Relaxed structures from a DFT study of the Σ37 (743)[-111] symmetric tilt grain boundary in fcc Al

They can include metastable forms and reference structures, such as a clean host or a free molecule. Learned potentials proposed many of the starting structures, and made any amorphous part.

One form of the boundary (Al120), relaxed in r2SCAN:
120
Lattice="6.9189 0 0 -2.3063 9.9198 0 0 0 28.6803" pbc="T T T"
Al 4.795 0.093 0.011
Al 2.483 7.194 0.229
Al 2.485 4.349 0.465
Al 2.498 1.531 0.716
Al 0.18 8.666 0.971
Al 0.172 5.846 1.187
Al 0.186 3.033 1.426
Al 0.19 0.229 1.628
Al 4.793 7.306 1.853
Al 4.793 4.468 2.094
Al 4.814 1.69 2.38
Al 2.483 8.812 2.556
Al 2.478 5.982 2.717
Al 2.498 3.107 3.022
Al 2.508 0.355 3.374
Al 0.171 7.457 3.561
Al 0.169 4.635 3.774
Al 0.222 1.842 4.001
Al 4.804 8.953 4.1
Al 4.817 6.053 4.373
Al 4.805 3.284 4.775
Al 4.829 0.481 4.936
Al 2.495 7.55 5.011
Al 2.52 4.75 5.133
Al 2.599 1.983 5.921
Al 0.324 9.048 6.07
Al 0.184 6.177 6.266
Al 0.111 3.367 6.39
Al 0.248 0.551 6.46
Al 4.85 7.709 6.459
Al 2.199 4.666 7.648
Al 4.475 0.46 7.716
Al 2.233 7.523 7.67
Al 4.503 3.229 7.795
Al 4.467 5.982 8.412
Al 4.416 8.957 8.721
Al -0.146 1.842 8.79
Al -0.175 4.612 8.949
Al -0.18 7.441 9.044
Al 2.151 0.328 9.312
Al 2.158 3.067 9.749
Al 2.119 5.968 10.012
Al 2.096 8.776 10.159
Al 4.451 1.654 10.321
Al 4.44 4.423 10.654
Al 4.44 7.274 10.9
Al 6.74 0.209 11.147
Al -0.171 3.016 11.331
Al -0.183 5.829 11.532
Al -0.184 8.632 11.742
Al 2.142 1.494 12.023
Al 2.129 4.329 12.273
Al 2.122 7.172 12.503
Al 4.432 0.059 12.714
Al 4.438 2.852 12.965
Al 4.433 5.676 13.2
Al 4.432 8.492 13.434
Al -0.181 1.398 13.662
Al -0.177 4.219 13.876
Al -0.185 7.032 14.107
Al -0.183 9.827 14.351
Al 2.13 2.726 14.569
Al 2.128 5.571 14.805
Al 2.114 8.389 15.056
Al 4.433 1.254 15.311
Al 4.441 4.074 15.528
Al 4.426 6.887 15.766
Al 4.423 9.691 15.968
Al -0.18 2.614 16.193
Al -0.18 5.452 16.434
Al -0.201 8.23 16.72
Al 2.13 1.108 16.897
Al 2.135 3.938 17.057
Al 2.115 6.813 17.362
Al 2.105 9.565 17.714
Al 4.441 2.463 17.901
Al 4.444 5.285 18.115
Al 4.391 8.077 18.341
Al -0.192 0.967 18.44
Al -0.204 3.866 18.713
Al -0.193 6.636 19.115
Al -0.216 9.439 19.276
Al 2.117 2.37 19.351
Al 2.093 5.17 19.473
Al 2.014 7.937 20.261
Al 4.289 0.871 20.41
Al 4.428 3.743 20.606
Al 4.502 6.553 20.731
Al -0.237 2.211 20.799
Al 4.365 9.369 20.8
Al 2.379 2.397 22.01
Al 2.414 5.253 21.988
Al 0.11 6.691 22.135
Al 0.137 9.46 22.056
Al 0.145 3.937 22.752
Al 0.196 0.963 23.061
Al 4.758 8.078 23.13
Al 4.788 5.308 23.289
Al 4.793 2.479 23.384
Al 2.462 9.592 23.653
Al 2.454 6.853 24.089
Al 2.493 3.952 24.352
Al 2.516 1.144 24.499
Al 0.162 8.266 24.661
Al 0.173 5.497 24.994
Al 0.172 2.646 25.24
Al -2.128 9.71 25.487
Al 4.784 6.904 25.671
Al 4.796 4.091 25.872
Al 4.797 1.288 26.082
Al 2.471 8.426 26.363
Al 2.484 5.591 26.613
Al 2.491 2.748 26.843
Al 0.181 9.861 27.054
Al 0.174 7.068 27.305
Al 0.18 4.244 27.541
Al 0.181 1.428 27.774
Al 4.793 8.522 28.002
Al 4.789 5.701 28.216
Al 4.798 2.887 28.447

One form of the boundary (Al118), relaxed in r2SCAN:
118
Lattice="6.9189 0 0 -2.3063 9.9198 0 0 0 28.2304" pbc="T T T"
Al 3.256 3.623 0.202
Al 3.259 0.788 0.436
Al 0.97 7.873 0.684
Al 0.95 5.083 0.966
Al 0.948 2.282 1.175
Al -1.345 9.392 1.377
Al -1.351 6.588 1.56
Al 5.574 3.731 1.806
Al 5.57 0.877 2.055
Al 3.277 8.03 2.386
Al 3.228 5.231 2.548
Al 3.251 2.425 2.697
Al 0.984 9.445 2.959
Al 0.978 6.704 3.389
Al 0.953 3.896 3.665
Al 0.956 1.067 3.76
Al -1.323 8.217 3.919
Al 5.547 5.414 3.985
Al 5.598 2.438 4.292
Al 3.331 9.606 4.926
Al 3.37 3.984 5.042
Al 3.302 6.834 4.997
Al 3.332 1.126 5.061
Al -0.916 4.161 6.242
Al -0.905 6.922 6.243
Al -1.047 9.736 6.318
Al 1.337 2.629 6.456
Al 1.474 5.498 6.667
Al 1.443 8.352 6.804
Al 3.682 1.199 7.573
Al 3.657 4.001 7.701
Al 3.683 6.849 7.779
Al 3.659 9.652 7.939
Al 5.98 2.506 8.337
Al -0.947 5.402 8.607
Al -0.92 8.21 8.708
Al 1.332 1.082 8.941
Al 1.336 3.904 9.163
Al 1.368 6.724 9.351
Al 1.356 9.477 9.691
Al 3.647 2.431 9.993
Al 3.651 5.258 10.159
Al 3.676 8.056 10.337
Al 5.958 0.916 10.613
Al 5.96 3.756 10.859
Al -0.947 6.597 11.082
Al -0.951 9.401 11.292
Al 1.342 2.293 11.527
Al 1.349 5.105 11.749
Al 1.36 7.9 11.998
Al 3.653 0.8 12.247
Al 3.653 3.641 12.493
Al 3.664 6.449 12.711
Al 3.66 9.248 12.939
Al 5.958 2.142 13.159
Al -0.954 4.973 13.392
Al -0.95 7.796 13.627
Al 1.349 0.693 13.861
Al 1.35 3.49 14.104
Al 1.357 6.297 14.317
Al 1.354 9.132 14.551
Al 3.643 2.047 14.799
Al 3.663 4.837 15.081
Al 3.664 7.638 15.291
Al 5.957 0.527 15.492
Al 5.963 3.332 15.676
Al -0.962 6.189 15.921
Al -0.957 9.042 16.17
Al 1.336 1.89 16.501
Al 1.385 4.689 16.664
Al 1.361 7.494 16.812
Al 3.629 0.475 17.074
Al 3.635 3.216 17.504
Al 3.659 6.023 17.78
Al 3.656 8.853 17.875
Al 5.936 1.703 18.034
Al -0.934 4.506 18.101
Al -0.986 7.482 18.407
Al 1.282 0.314 19.041
Al 1.31 3.085 19.112
Al 1.243 5.936 19.157
Al 1.281 8.794 19.176
Al 5.66 0.184 20.433
Al 5.518 2.998 20.358
Al 5.529 5.759 20.357
Al 3.276 7.29 20.571
Al 3.139 4.421 20.782
Al 3.17 1.568 20.919
Al 0.931 8.72 21.689
Al 0.955 5.919 21.816
Al 0.929 3.071 21.894
Al 0.954 0.268 22.054
Al -1.367 7.414 22.452
Al 5.56 4.518 22.722
Al 5.533 1.71 22.823
Al 3.281 8.837 23.057
Al 3.276 6.015 23.278
Al 3.244 3.196 23.466
Al 3.257 0.442 23.806
Al 0.966 7.489 24.108
Al 0.961 4.662 24.275
Al 0.937 1.864 24.453
Al -1.345 9.003 24.728
Al -1.348 6.164 24.974
Al 5.56 3.323 25.198
Al 5.564 0.519 25.407
Al 3.27 7.627 25.642
Al 3.264 4.815 25.864
Al 3.252 2.02 26.113
Al 0.96 9.12 26.362
Al 0.959 6.278 26.608
Al 0.949 3.471 26.826
Al 0.953 0.672 27.055
Al -1.346 7.778 27.274
Al 5.567 4.947 27.507
Al 5.563 2.123 27.742
Al 3.263 9.227 27.976
Al 3.263 6.43 28.22

One form of the boundary (Al118), relaxed in r2SCAN:
118
Lattice="6.9189 0 0 -2.3063 9.9198 0 0 0 28.199" pbc="T T T"
Al 3.784 5.001 0.003
Al 3.776 2.172 0.249
Al 1.481 9.27 0.496
Al 1.487 6.481 0.746
Al 1.468 3.66 0.969
Al 1.473 0.84 1.209
Al -0.813 7.963 1.447
Al -0.831 5.154 1.622
Al 6.075 2.288 1.874
Al 3.8 9.389 2.135
Al 3.79 6.618 2.366
Al 3.769 3.797 2.534
Al 3.773 0.931 2.798
Al 1.498 8.096 3.15
Al 1.479 5.285 3.311
Al 1.44 2.442 3.532
Al -0.786 9.565 3.834
Al -0.816 6.77 3.977
Al -0.837 3.958 4.078
Al 6.078 1.034 4.411
Al 3.808 8.213 4.777
Al 3.791 5.384 4.868
Al 3.751 2.528 4.971
Al 1.583 9.704 5.712
Al 1.53 6.869 5.772
Al 1.528 4.05 5.923
Al 1.388 1.172 6.233
Al 6.079 2.761 6.437
Al -0.817 5.512 6.417
Al -0.818 8.319 6.388
Al 3.318 2.619 7.559
Al 3.266 5.442 7.583
Al 3.228 8.201 7.603
Al 5.339 0.904 8.124
Al 5.445 4.047 8.603
Al -1.45 6.849 8.652
Al -1.441 9.638 8.715
Al 0.812 2.495 8.836
Al 0.878 5.357 9.083
Al 0.886 8.176 9.315
Al 3.114 1.008 9.737
Al 3.092 3.862 9.992
Al 3.13 6.671 10.133
Al 3.152 9.423 10.424
Al 5.439 2.319 10.677
Al 5.437 5.233 10.975
Al -1.457 8.039 11.118
Al 0.824 0.918 11.316
Al 0.806 3.721 11.519
Al 0.844 6.54 11.748
Al 0.837 9.331 12.027
Al 3.125 2.234 12.27
Al 3.122 5.06 12.512
Al 3.141 7.863 12.741
Al 5.438 0.752 12.979
Al 5.432 3.566 13.207
Al -1.469 6.414 13.451
Al -1.476 9.229 13.665
Al 0.819 2.113 13.888
Al 0.829 4.919 14.102
Al 0.837 7.748 14.349
Al 3.131 0.649 14.595
Al 3.125 3.439 14.845
Al 3.145 6.26 15.068
Al 3.139 9.08 15.308
Al 5.426 1.957 15.547
Al 5.443 4.766 15.721
Al -1.462 7.632 15.974
Al 0.812 0.531 16.235
Al 0.823 3.302 16.466
Al 0.844 6.122 16.633
Al 0.84 8.989 16.898
Al 3.115 1.824 17.25
Al 3.134 4.635 17.411
Al 3.172 7.478 17.632
Al 5.399 0.355 17.934
Al 5.428 3.15 18.076
Al 5.449 5.962 18.178
Al -1.465 8.886 18.51
Al 0.805 1.707 18.876
Al 0.822 4.536 18.967
Al 0.862 7.392 19.071
Al 3.029 0.216 19.812
Al 3.083 3.051 19.871
Al 3.085 5.87 20.022
Al 3.225 8.748 20.332
Al 5.43 1.601 20.488
Al 5.43 4.407 20.517
Al -1.467 7.159 20.537
Al 1.385 1.719 21.702
Al 1.347 4.478 21.683
Al 1.294 7.3 21.658
Al -0.727 9.016 22.224
Al -0.832 5.873 22.703
Al 6.054 0.282 22.815
Al 6.062 3.07 22.752
Al 3.8 7.425 22.936
Al 3.735 4.563 23.182
Al 3.726 1.744 23.415
Al 1.498 8.912 23.836
Al 1.521 6.058 24.092
Al 1.482 3.249 24.232
Al 1.46 0.497 24.523
Al -0.827 7.6 24.776
Al -0.824 4.686 25.075
Al 6.07 1.881 25.217
Al 3.788 9.002 25.416
Al 3.806 6.199 25.618
Al 3.769 3.38 25.847
Al 3.776 0.589 26.126
Al 1.488 7.686 26.369
Al 1.491 4.859 26.611
Al 1.471 2.057 26.84
Al -0.825 9.167 27.078
Al -0.819 6.353 27.307
Al 6.082 3.506 27.55
Al 6.089 0.69 27.764
Al 3.793 7.807 27.987

One form of the boundary (Al236), relaxed in r2SCAN:
236
Lattice="9.2253 -9.9198 0 4.6126 9.9198 0 0 0 28.233" pbc="T T T"
Al 5.458 -0.025 0.042
Al 12.381 -0.044 0.035
Al 5.453 -2.832 0.263
Al 12.373 -2.847 0.261
Al 5.466 -5.649 0.489
Al 3.153 4.278 0.487
Al 10.077 1.442 0.719
Al 3.16 1.473 0.696
Al 3.156 -1.37 0.937
Al 10.076 -1.382 0.959
Al 10.076 -4.196 1.19
Al 7.759 5.724 1.169
Al 10.085 -6.98 1.441
Al 7.771 2.909 1.411
Al 0.85 0.123 1.639
Al 7.769 0.123 1.651
Al 7.762 -2.682 1.82
Al 5.454 7.213 1.89
Al 7.783 -5.541 2.072
Al 5.462 4.381 2.138
Al 12.397 1.543 2.336
Al 5.48 1.592 2.419
Al 5.457 -1.219 2.637
Al 12.378 -1.236 2.632
Al 5.449 -4.039 2.81
Al 3.146 5.891 2.856
Al 3.166 3.107 3.044
Al 10.084 3.067 3.018
Al 3.165 0.29 3.174
Al 10.095 0.237 3.267
Al 3.158 -2.617 3.468
Al 10.09 -2.61 3.506
Al 7.779 4.472 3.716
Al 10.086 -5.365 3.894
Al 0.865 1.73 4.014
Al 7.775 1.722 4.041
Al 7.766 -1.07 4.168
Al 5.44 8.85 4.164
Al 7.744 -3.867 4.254
Al 5.455 5.986 4.425
Al 7.796 -6.813 4.589
Al 5.527 3.229 4.85
Al 5.536 0.406 5.116
Al 12.423 0.368 5.104
Al 5.412 -2.458 5.285
Al 12.432 -2.441 5.32
Al 5.468 -5.256 5.4
Al 3.203 1.905 5.504
Al 10.115 1.88 5.513
Al 3.197 4.723 5.464
Al 3.167 -0.885 5.553
Al 10.139 -1.06 5.751
Al 7.671 5.856 6.03
Al 7.973 -5.101 6.54
Al 7.889 -2.355 6.534
Al 10.238 -6.595 6.57
Al 0.976 0.536 6.576
Al 7.943 0.464 6.588
Al 7.879 3.236 6.587
Al 5.671 7.61 6.606
Al 10.341 -3.692 6.812
Al 3.777 -2.198 7.72
Al 3.776 0.557 7.756
Al 10.717 0.589 7.767
Al 3.795 3.368 7.784
Al 10.615 3.352 7.841
Al 3.715 6.171 7.924
Al 6.001 -3.763 8.005
Al 12.967 -0.925 8.123
Al 6.15 -0.908 8.215
Al 8.465 -7.98 8.396
Al 6.135 1.904 8.368
Al 6.188 4.755 8.436
Al 8.445 -5.241 9.021
Al 8.424 -2.432 9.121
Al 6.057 7.501 9.184
Al 1.449 0.406 9.282
Al 8.407 0.413 9.294
Al 1.521 3.234 9.417
Al 8.373 3.245 9.423
Al 10.736 -3.85 9.628
Al 3.751 -3.917 9.769
Al 10.704 -1.067 9.939
Al 3.769 -1.007 10.088
Al 3.792 1.797 10.196
Al 10.702 1.797 10.215
Al 3.816 4.61 10.333
Al 6.061 -5.334 10.411
Al 6.069 -2.513 10.626
Al 3.747 7.41 10.602
Al 6.085 0.313 10.839
Al 12.988 0.299 10.835
Al 6.083 3.125 11.019
Al 8.391 -6.849 11.161
Al 8.38 -3.993 11.428
Al 6.063 5.894 11.356
Al 1.446 -1.161 11.625
Al 8.381 -1.178 11.613
Al 8.384 1.639 11.804
Al 1.474 1.65 11.805
Al 10.706 -5.469 12.001
Al 8.378 4.425 12.053
Al 3.761 -2.668 12.306
Al 10.684 -2.672 12.268
Al 3.77 0.185 12.548
Al 10.684 0.151 12.5
Al 3.775 2.997 12.732
Al 10.69 2.979 12.748
Al 6.07 -4.122 12.973
Al 3.762 5.796 12.958
Al 6.071 -1.307 13.198
Al 12.983 -1.32 13.201
Al 8.381 -8.438 13.448
Al 6.077 1.501 13.409
Al 8.388 -5.614 13.698
Al 6.069 4.302 13.651
Al 8.375 -2.787 13.944
Al 6.061 7.132 13.899
Al 1.457 0.044 14.152
Al 8.38 0.025 14.159
Al 1.465 2.847 14.378
Al 8.385 2.832 14.379
Al 10.685 -4.278 14.603
Al 8.372 5.649 14.605
Al 10.678 -1.473 14.812
Al 3.761 -1.442 14.836
Al 3.761 1.382 15.076
Al 10.682 1.37 15.053
Al 6.079 -5.724 15.286
Al 3.762 4.196 15.306
Al 6.067 -2.909 15.528
Al 3.753 6.98 15.558
Al 6.068 -0.123 15.767
Al 12.987 -0.123 15.756
Al 6.076 2.682 15.937
Al 8.383 -7.213 16.007
Al 6.055 5.541 16.189
Al 8.375 -4.381 16.254
Al 8.358 -1.592 16.536
Al 1.44 -1.543 16.453
Al 1.46 1.236 16.749
Al 8.381 1.219 16.753
Al 8.389 4.039 16.926
Al 10.692 -5.891 16.972
Al 3.754 -3.067 17.135
Al 10.672 -3.107 17.16
Al 10.672 -0.29 17.29
Al 3.743 -0.237 17.383
Al 3.748 2.61 17.623
Al 10.68 2.617 17.585
Al 6.059 -4.472 17.832
Al 3.752 5.365 18.011
Al 12.972 -1.73 18.13
Al 6.063 -1.722 18.157
Al 8.398 -8.85 18.281
Al 6.072 1.07 18.284
Al 6.094 3.867 18.37
Al 8.383 -5.986 18.541
Al 6.042 6.813 18.706
Al 8.311 -3.229 18.966
Al 1.415 -0.368 19.22
Al 8.302 -0.406 19.232
Al 1.406 2.441 19.436
Al 8.426 2.458 19.401
Al 8.37 5.256 19.517
Al 10.641 -4.723 19.581
Al 3.723 -1.88 19.63
Al 10.635 -1.905 19.62
Al 10.671 0.885 19.67
Al 3.699 1.06 19.868
Al 6.167 -5.856 20.147
Al 8.167 -7.61 20.722
Al 5.959 -3.236 20.704
Al 5.895 -0.464 20.705
Al 12.862 -0.536 20.693
Al 5.949 2.355 20.651
Al 5.865 5.101 20.657
Al 3.6 6.595 20.687
Al 3.496 3.692 20.928
Al 10.061 2.198 21.836
Al 10.043 -3.368 21.9
Al 3.121 -0.589 21.883
Al 10.062 -0.557 21.873
Al 10.123 -6.171 22.04
Al 3.223 -3.352 21.958
Al 7.837 3.763 22.121
Al 0.871 0.925 22.24
Al 7.688 0.908 22.331
Al 7.703 -1.904 22.485
Al 5.373 7.98 22.513
Al 7.65 -4.755 22.553
Al 5.392 5.241 23.138
Al 5.413 2.432 23.238
Al 7.781 -7.501 23.3
Al 5.431 -0.413 23.411
Al 12.389 -0.406 23.399
Al 5.465 -3.245 23.539
Al 12.317 -3.234 23.533
Al 3.102 3.85 23.744
Al 10.087 3.917 23.885
Al 3.133 1.067 24.056
Al 10.069 1.007 24.204
Al 3.136 -1.797 24.332
Al 10.046 -1.797 24.312
Al 10.022 -4.61 24.45
Al 7.776 5.334 24.528
Al 10.091 -7.41 24.719
Al 7.768 2.513 24.742
Al 0.85 -0.299 24.952
Al 7.752 -0.313 24.955
Al 7.754 -3.125 25.136
Al 5.447 6.849 25.277
Al 7.775 -5.894 25.472
Al 5.458 3.993 25.545
Al 5.457 1.178 25.73
Al 12.392 1.161 25.741
Al 12.364 -1.65 25.922
Al 5.454 -1.639 25.921
Al 3.132 5.469 26.117
Al 5.46 -4.425 26.17
Al 3.154 2.672 26.384
Al 10.077 2.668 26.422
Al 3.154 -0.151 26.617
Al 10.068 -0.185 26.665
Al 10.063 -2.997 26.849
Al 3.148 -2.979 26.865
Al 10.076 -5.796 27.074
Al 7.768 4.122 27.09
Al 0.855 1.32 27.317
Al 7.767 1.307 27.314
Al 7.761 -1.501 27.525
Al 5.457 8.438 27.565
Al 7.769 -4.302 27.767
Al 5.45 5.614 27.815
Al 7.777 -7.132 28.015
Al 5.463 2.787 28.06

One form of the boundary (Al118), relaxed in r2SCAN:
118
Lattice="6.9189 0 0 -2.3063 9.9198 0 0 0 28.1991" pbc="T T T"
Al 3.135 9.879 0.037
Al 3.125 7.073 0.251
Al 3.136 4.27 0.474
Al 3.143 1.454 0.688
Al 0.819 8.526 0.932
Al 0.825 5.712 1.16
Al 0.834 2.903 1.398
Al 0.815 0.101 1.627
Al -1.488 7.194 1.869
Al 5.449 4.371 2.112
Al 5.456 1.58 2.391
Al 3.112 8.681 2.62
Al 3.13 5.878 2.823
Al 3.155 3.079 3.021
Al 3.13 0.273 3.164
Al 0.826 7.279 3.462
Al 0.846 4.463 3.715
Al 0.823 1.711 4.006
Al -1.521 8.822 4.147
Al 5.42 5.968 4.402
Al 5.499 3.216 4.824
Al 5.49 0.397 5.056
Al 3.118 7.455 5.302
Al 3.171 4.678 5.424
Al 3.163 1.889 5.487
Al 0.832 9.007 5.536
Al 0.726 5.864 6.015
Al 0.921 3.241 6.536
Al 0.959 0.482 6.556
Al -1.295 7.58 6.58
Al 3.796 0.552 7.721
Al 1.467 7.721 7.702
Al 3.795 3.359 7.75
Al 3.694 6.132 7.906
Al 3.834 9.01 8.217
Al 6.143 1.909 8.368
Al -0.723 4.744 8.427
Al -0.861 7.488 9.168
Al 1.485 0.424 9.271
Al 1.502 3.253 9.362
Al 1.465 5.994 9.728
Al 1.47 8.918 10.061
Al 3.797 1.81 10.162
Al 3.827 4.605 10.305
Al 3.747 7.402 10.607
Al 6.092 0.325 10.828
Al 6.111 3.136 10.989
Al -0.839 5.891 11.341
Al -0.844 8.757 11.605
Al 1.484 1.658 11.773
Al 1.495 4.429 12.004
Al 1.463 7.248 12.265
Al 3.782 0.194 12.517
Al 3.8 3.003 12.692
Al 3.78 5.8 12.93
Al 3.775 8.619 13.17
Al 6.1 1.521 13.393
Al -0.825 4.311 13.643
Al -0.837 7.132 13.89
Al 1.478 0.041 14.136
Al 1.487 2.847 14.351
Al 1.477 5.65 14.574
Al 1.469 8.466 14.788
Al 3.794 1.393 15.031
Al 3.788 4.207 15.26
Al 3.778 7.017 15.498
Al 3.797 9.819 15.727
Al 6.101 2.726 15.969
Al -0.837 5.549 16.212
Al -0.843 8.34 16.491
Al 1.5 1.239 16.72
Al 1.482 4.042 16.922
Al 1.458 6.841 17.121
Al 1.482 9.646 17.263
Al 3.786 2.641 17.562
Al 3.767 5.457 17.815
Al 3.789 8.208 18.106
Al 6.134 1.098 18.246
Al -0.808 3.952 18.502
Al -0.886 6.704 18.923
Al -0.878 9.523 19.156
Al 1.494 2.465 19.402
Al 1.441 5.242 19.523
Al 3.781 0.913 19.635
Al 1.45 8.03 19.586
Al 3.886 4.056 20.114
Al 3.692 6.679 20.636
Al 5.907 2.34 20.68
Al 3.654 9.438 20.655
Al 3.145 2.199 21.801
Al 0.817 9.367 21.821
Al 0.817 6.561 21.85
Al 0.918 3.788 22.006
Al 0.778 0.91 22.316
Al 5.335 5.176 22.527
Al -1.53 8.011 22.467
Al 5.474 2.432 23.267
Al 3.128 9.496 23.371
Al 3.111 6.667 23.462
Al 3.147 3.926 23.828
Al 3.143 1.002 24.16
Al 0.815 8.11 24.262
Al 0.786 5.315 24.404
Al 0.866 2.518 24.706
Al -1.479 9.595 24.927
Al -1.498 6.784 25.088
Al 5.452 4.029 25.44
Al 5.456 1.163 25.705
Al 3.129 8.262 25.872
Al 3.118 5.491 26.103
Al 3.15 2.672 26.364
Al 0.83 9.726 26.617
Al 0.813 6.917 26.792
Al 0.833 4.12 27.03
Al 0.838 1.3 27.27
Al -1.488 8.399 27.493
Al 5.437 5.609 27.743
Al 5.449 2.788 27.989

The cleaved cell (Al120), relaxed in r2SCAN:
120
Lattice="6.9189 0 0 -2.3063 9.9198 0 0 0 41.6803" pbc="T T F"
Al 2.179 4.827 6.973
Al 2.168 7.572 7.158
Al 4.434 0.44 7.367
Al 4.369 3.256 7.565
Al 4.444 6.114 7.841
Al 4.415 8.901 8.044
Al -0.228 1.772 8.253
Al -0.208 4.581 8.335
Al -0.191 7.429 8.623
Al 2.094 0.311 8.855
Al 2.086 3.089 9.142
Al 2.12 5.942 9.466
Al 2.116 8.766 9.68
Al 4.404 1.661 9.898
Al 4.425 4.466 10.126
Al 4.429 7.283 10.373
Al 6.73 0.173 10.592
Al -0.19 3.004 10.78
Al -0.189 5.801 10.981
Al -0.183 8.615 11.231
Al 2.116 1.495 11.472
Al 2.129 4.318 11.707
Al 2.117 7.156 11.966
Al 4.432 0.058 12.196
Al 4.439 2.861 12.428
Al 4.438 5.674 12.665
Al 4.436 8.492 12.897
Al -0.175 1.398 13.118
Al -0.167 4.219 13.339
Al -0.179 7.029 13.575
Al -0.178 9.832 13.819
Al 2.13 2.732 14.026
Al 2.125 5.573 14.264
Al 2.113 8.392 14.519
Al 4.433 1.262 14.777
Al 4.44 4.077 14.989
Al 4.427 6.889 15.212
Al 4.427 9.695 15.421
Al -0.179 2.619 15.646
Al -0.177 5.455 15.89
Al -0.199 8.24 16.169
Al 2.131 1.122 16.35
Al 2.137 3.953 16.51
Al 2.125 6.827 16.811
Al 2.112 9.58 17.169
Al 4.453 2.478 17.354
Al 4.454 5.299 17.563
Al 4.402 8.093 17.785
Al -0.185 0.976 17.887
Al -0.193 3.88 18.159
Al -0.178 6.654 18.539
Al -0.213 9.453 18.718
Al 2.119 2.386 18.794
Al 2.106 5.191 18.912
Al 2.031 7.954 19.69
Al 4.304 0.885 19.824
Al 4.447 3.756 20.028
Al -0.23 2.215 20.244
Al 4.532 6.561 20.162
Al 4.378 9.37 20.238
Al 2.411 2.392 21.444
Al 2.449 5.254 21.42
Al 0.176 9.465 21.488
Al 0.149 6.701 21.577
Al 0.178 3.943 22.176
Al 0.235 0.958 22.492
Al 4.799 8.081 22.56
Al 4.82 5.312 22.707
Al 4.826 2.476 22.797
Al 2.495 9.59 23.088
Al 2.488 6.852 23.513
Al 2.527 3.951 23.77
Al 2.552 1.143 23.916
Al 0.195 8.264 24.075
Al 0.205 5.498 24.398
Al 0.201 2.644 24.648
Al -2.097 9.705 24.904
Al 4.812 6.902 25.084
Al 4.822 4.088 25.272
Al 4.821 1.281 25.491
Al 2.492 8.413 25.778
Al 2.507 5.586 26.025
Al 2.513 2.746 26.255
Al 0.201 9.853 26.468
Al 0.196 7.055 26.704
Al 0.2 4.24 26.936
Al 0.196 1.416 27.178
Al 4.809 8.507 27.414
Al 4.813 5.693 27.626
Al 4.821 2.883 27.845
Al 4.813 0.078 28.093
Al 2.51 7.181 28.332
Al 2.512 4.363 28.549
Al 2.51 1.542 28.774
Al 0.204 8.641 29.018
Al 0.201 5.828 29.255
Al 0.198 3.019 29.486
Al 0.185 0.192 29.709
Al 4.809 7.276 29.969
Al 4.802 4.464 30.201
Al 4.803 1.664 30.443
Al 2.484 8.768 30.693
Al 2.484 5.967 30.897
Al 2.49 3.138 31.079
Al 2.491 0.329 31.301
Al 0.181 7.425 31.559
Al 0.168 4.621 31.785
Al 0.178 1.81 31.992
Al 4.791 8.904 32.209
Al 4.759 6.052 32.531
Al 4.769 3.276 32.81
Al 4.789 0.476 33.052
Al 2.463 7.544 33.336
Al 2.448 4.732 33.428
Al 2.471 1.946 33.626
Al 0.194 9.085 33.83
Al 0.122 6.221 34.115
Al 0.187 3.403 34.308
Al 0.216 0.617 34.518
Al 4.846 7.796 34.707
